Relaxed crystal structures

Ni2SnO4 (Fd-3m), relaxed in r2SCAN+U+rVV10:
{"group": "Fd-3m", "origin": 2, "cell": {"a": 8.525}, "sites": [["Ni", "16c", 0, 0, 0], ["Sn", "8b", 0.375, 0.375, 0.375], ["O", "32e", 0.2417, 0.2417, 0.2417]]}

NiGa2O4 (Imma), relaxed in r2SCAN+U+rVV10:
{"group": "Imma", "cell": {"a": 5.851, "b": 6.031, "c": 8.144}, "sites": [["Ni", "4e", 0, 0.25, 0.6339], ["Ga", "4a", 0, 0, 0], ["Ga", "4c", 0.25, 0.25, 0.25], ["O", "8h", 0, 0.0307, 0.2418], ["O", "8i", 0.2259, 0.25, 0.0064]]}
